Relaxed surfaces of MgSiIr2 (Fm-3m)

Miller indices refer to the conventional cell with roughly a = 6.0 Å. A slab's termination, or an adsorbate's site, needn't be the most stable one. Unless it was free, the lattice is the bulk crystal's, which may come from another functional.

A (110) slab (14 Ir, 7 Mg and 7 Si atoms), relaxed in r2SCAN:
28
Lattice="4.2269 0 0 0 5.9777 0 0 0 27.0006" pbc="T T F"
Mg 0 0 6.558
Si 0 2.989 7.224
Ir 2.113 1.574 7.278
Ir 2.113 4.404 7.278
Si 2.113 0 9.107
Ir 0 1.46 9.312
Mg 2.113 2.989 9.339
Ir 0 4.518 9.312
Si 0 2.989 11.329
Mg 0 0 11.399
Ir 2.113 1.484 11.421
Ir 2.113 4.493 11.421
Si 2.113 0 13.5
Ir 0 1.501 13.5
Mg 2.113 2.989 13.5
Ir 0 4.477 13.5
Mg 0 0 15.601
Ir 2.113 1.484 15.58
Ir 2.113 4.493 15.58
Si 0 2.989 15.671
Ir 0 1.46 17.689
Mg 2.113 2.989 17.661
Ir 0 4.518 17.689
Si 2.113 0 17.893
Ir 2.113 1.574 19.722
Ir 2.113 4.404 19.722
Si 0 2.989 19.777
Mg 0 0 20.443

A (531) slab (44 Ir, 22 Mg and 22 Si atoms), relaxed in r2SCAN:
88
Lattice="7.3211 0 0 2.4404 14.4375 0 0 0 25.4345" pbc="T T F"
Mg 0.232 0.114 7.062
Mg 2.196 3.917 7.26
Mg 3.573 10.916 7.465
Ir 2.456 1.428 7.771
Mg 5.081 6.365 7.8
Ir 3.574 8.365 7.849
Si 4.876 1.755 7.868
Si 6.003 8.974 7.901
Ir 7.17 2.558 8.022
Ir 8.438 9.681 8.103
Mg 6.155 13.701 8.054
Ir 4.755 4.005 8.576
Ir 6.075 11.237 8.583
Si 7.3 4.886 8.76
Si 8.488 12.034 8.751
Ir 2.382 5.824 8.97
Ir 3.61 12.996 8.974
Ir 6.002 0.076 9.343
Ir 7.158 7.31 9.361
Si 1.096 1 9.675
Si 2.21 8.181 9.729
Ir 3.68 1.761 10.078
Ir 4.837 9.041 10.057
Mg 6.091 2.62 10.273
Mg 7.29 9.839 10.307
Ir 1.264 3.456 10.426
Ir 2.459 10.689 10.463
Si 3.595 4.367 10.616
Si 4.855 11.532 10.645
Ir 6.027 5.174 10.904
Ir 7.267 12.414 10.928
Mg 1.174 5.966 11.167
Mg 2.401 13.185 11.184
Ir 3.639 6.811 11.439
Ir 4.862 14.003 11.418
Si 4.83 0.401 11.716
Si 6.032 7.617 11.658
Ir 7.335 1.212 11.979
Ir 8.555 8.439 12.012
Mg 2.447 2.042 12.251
Mg 3.66 9.271 12.268
Ir 4.894 2.894 12.51
Ir 6.102 10.116 12.53
Si 7.323 3.707 12.706
Si 8.54 10.937 12.729
Ir 2.439 4.527 12.905
Ir 3.647 11.749 12.925
Mg 4.882 5.373 13.166
Mg 6.095 12.601 13.184
Ir 7.308 6.205 13.423
Ir 8.527 13.432 13.455
Si 3.712 14.243 13.718
Si 2.509 7.027 13.777
Ir 3.679 0.641 14.017
Ir 4.902 7.833 13.996
Mg 6.14 1.459 14.251
Mg 7.368 8.678 14.267
Ir 1.274 2.23 14.506
Ir 2.514 9.47 14.53
Si 3.686 3.112 14.789
Si 4.946 10.277 14.819
Ir 6.082 3.955 14.972
Ir 7.277 11.188 15.008
Mg 1.251 4.805 15.127
Mg 2.45 12.024 15.162
Ir 3.704 5.603 15.378
Ir 4.861 12.882 15.357
Si 6.331 6.462 15.706
Si 7.446 13.644 15.759
Ir 0.099 0.13 16.091
Ir 1.384 7.333 16.074
Ir 4.931 1.648 16.461
Ir 6.159 8.82 16.465
Si 7.374 2.61 16.683
Si 8.562 9.758 16.674
Ir 2.467 3.406 16.852
Ir 3.786 10.639 16.859
Ir 7.425 4.963 17.332
Mg 2.386 0.943 17.38
Ir 8.693 12.086 17.413
Si 2.539 5.669 17.533
Ir 4.967 6.279 17.586
Mg 3.46 8.279 17.634
Si 3.666 12.889 17.566
Ir 6.086 13.215 17.663
Mg 4.969 3.728 17.969
Mg 6.345 10.727 18.175
Mg 5.869 0.093 18.373

A (210) slab (32 Ir, 16 Mg and 16 Si atoms), relaxed in r2SCAN:
64
Lattice="5.9777 0 0 0 13.3665 0 0 0 25.0132" pbc="T T F"
Mg 2.989 10.644 7.072
Si 2.989 3.705 7.494
Mg 0 13.101 7.7
Mg 2.989 6.625 7.8
Ir 1.414 8.683 7.996
Ir 4.564 8.683 7.996
Ir 1.468 1.984 8.055
Ir 4.51 1.984 8.055
Si 2.989 0.11 8.616
Si 0 6.746 8.556
Ir 1.479 4.774 9.108
Ir 4.499 4.774 9.108
Ir 1.528 11.507 9.158
Ir 4.45 11.507 9.158
Si 2.989 9.428 9.713
Si 0 2.739 9.825
Mg 0 9.502 9.858
Mg 2.989 2.719 9.955
Ir 1.523 7.361 10.485
Ir 4.455 7.361 10.485
Ir 1.464 0.682 10.559
Ir 4.513 0.682 10.559
Si 2.989 5.37 11.054
Si 0 12.054 11.089
Mg 0 5.366 11.15
Mg 2.989 12.042 11.173
Ir 1.508 10.031 11.847
Ir 4.47 10.031 11.847
Ir 1.472 3.356 11.883
Ir 4.506 3.356 11.883
Mg 0 1.34 12.544
Si 2.989 1.328 12.538
Si 0 8.029 12.475
Mg 2.989 8.016 12.47
Ir 1.517 6.001 13.13
Ir 4.461 6.001 13.13
Ir 1.481 12.692 13.166
Ir 4.496 12.692 13.166
Mg 0 10.681 13.84
Mg 2.989 3.991 13.863
Si 2.989 10.669 13.924
Si 0 3.986 13.96
Ir 1.466 1.996 14.529
Ir 4.511 1.996 14.529
Ir 1.524 8.674 14.454
Ir 4.453 8.674 14.454
Mg 0 6.637 15.058
Si 2.989 6.618 15.188
Mg 2.989 13.221 15.156
Si 0 13.296 15.301
Ir 1.51 4.583 15.905
Ir 4.468 4.583 15.905
Ir 1.461 11.217 15.855
Ir 4.517 11.217 15.855
Si 0 9.246 16.397
Si 2.989 2.61 16.457
Ir 1.575 0.674 17.018
Ir 4.403 0.674 17.018
Ir 1.521 7.373 16.959
Ir 4.457 7.373 16.959
Mg 0 2.731 17.213
Mg 2.989 9.622 17.314
Si 0 5.652 17.519
Mg 0 12.079 17.942

A (100) slab (20 Ir, 10 Mg and 10 Si atoms), relaxed in r2SCAN:
40
Lattice="5.9777 0 0 0 5.9777 0 0 0 29.2642" pbc="T T F"
Mg 0 2.989 7.017
Si 2.989 2.989 7.529
Ir 1.516 1.506 8.68
Ir 4.462 1.506 8.68
Ir 1.516 4.472 8.68
Ir 4.462 4.472 8.68
Si 2.989 0 10
Si 0 2.989 9.985
Mg 0 0 10.102
Mg 2.989 2.989 10.19
Ir 1.486 1.487 11.672
Ir 4.492 1.487 11.672
Ir 1.486 4.49 11.672
Ir 4.492 4.49 11.672
Si 0 0 13.108
Mg 2.989 0 13.126
Mg 0 2.989 13.13
Si 2.989 2.989 13.107
Ir 1.496 1.494 14.632
Ir 4.482 1.494 14.632
Ir 1.496 4.483 14.632
Ir 4.482 4.483 14.632
Mg 0 0 16.134
Mg 2.989 2.989 16.138
Si 2.989 0 16.157
Si 0 2.989 16.156
Ir 1.486 1.501 17.592
Ir 4.492 1.501 17.592
Ir 1.486 4.476 17.592
Ir 4.492 4.476 17.592
Mg 2.989 0 19.075
Mg 0 2.989 19.162
Si 0 0 19.279
Si 2.989 2.989 19.264
Ir 1.516 1.483 20.584
Ir 4.462 1.483 20.584
Ir 1.516 4.495 20.584
Ir 4.462 4.495 20.584
Si 2.989 0 21.735
Mg 0 0 22.247

A (531) slab (44 Ir, 22 Mg and 22 Si atoms), relaxed in r2SCAN:
88
Lattice="7.3211 0 0 2.4404 14.4375 0 0 0 25.4345" pbc="T T F"
Mg 7.334 11.215 7.3
Mg 6.032 3.896 7.39
Si 2.612 9.741 7.452
Ir 3.544 3.105 7.712
Ir 4.858 10.388 7.709
Mg 7.314 0.217 7.941
Mg 8.396 7.287 8.043
Ir 1.206 4.717 8.124
Ir 2.439 12.001 8.114
Si 3.589 5.506 8.267
Si 4.862 12.774 8.271
Ir 5.927 6.352 8.499
Ir 7.269 13.594 8.542
Ir 3.558 7.976 8.862
Ir 2.461 0.718 8.955
Si 4.838 1.569 9.128
Si 6.023 8.784 9.084
Ir 7.161 2.427 9.397
Ir 8.436 9.627 9.386
Mg 2.301 3.209 9.794
Mg 3.604 10.493 9.829
Ir 4.809 4.083 9.994
Ir 6.12 11.313 10.008
Si 7.214 4.948 10.11
Si 8.503 12.201 10.157
Ir 2.382 5.812 10.447
Ir 3.653 13.011 10.494
Mg 4.828 6.592 10.711
Mg 6.096 13.807 10.751
Ir 6.131 0.178 10.94
Ir 7.316 7.41 10.876
Si 1.195 1.022 11.063
Si 2.41 8.231 11.091
Ir 3.654 1.838 11.507
Ir 4.884 9.046 11.476
Mg 6.103 2.66 11.682
Mg 7.323 9.872 11.706
Ir 1.193 3.516 12.021
Ir 2.417 10.728 12.018
Si 3.613 4.351 12.204
Si 4.87 11.584 12.23
Ir 6.089 5.149 12.42
Ir 7.351 12.362 12.471
Mg 1.194 5.988 12.693
Mg 2.467 13.193 12.741
Ir 3.631 6.82 12.964
Ir 4.893 14.032 13.014
Si 4.928 0.392 13.23
Si 6.112 7.597 13.204
Ir 7.348 1.227 13.414
Ir 8.565 8.453 13.417
Mg 3.659 9.31 13.729
Mg 2.438 2.084 13.753
Ir 4.888 2.906 13.927
Ir 6.098 10.135 13.959
Si 8.572 10.95 14.343
Si 7.347 3.722 14.372
Ir 2.411 4.566 14.494
Ir 3.666 11.771 14.559
Mg 4.886 5.374 14.683
Mg 6.153 12.589 14.724
Ir 7.328 6.17 14.941
Ir 8.6 13.369 14.987
Si 2.479 6.98 15.278
Si 3.767 14.233 15.325
Ir 3.733 0.66 15.441
Ir 4.862 7.869 15.427
Mg 6.24 1.535 15.64
Mg 7.378 8.688 15.606
Ir 1.381 2.317 16.038
Ir 2.546 9.554 16.049
Si 3.703 3.175 16.307
Si 4.959 10.397 16.35
Ir 6.08 4.025 16.479
Ir 7.423 11.205 16.573
Ir 3.713 5.587 16.892
Ir 5.055 12.829 16.935
Si 6.12 6.408 17.164
Si 7.393 13.676 17.168
Ir 0.014 0.027 17.31
Ir 1.222 7.18 17.32
Mg 2.586 11.894 17.391
Mg 1.228 4.526 17.493
Ir 4.997 1.639 17.722
Ir 6.124 8.793 17.726
Mg 2.509 0.848 18.044
Si 8.37 9.44 17.982
Mg 3.648 7.966 18.135
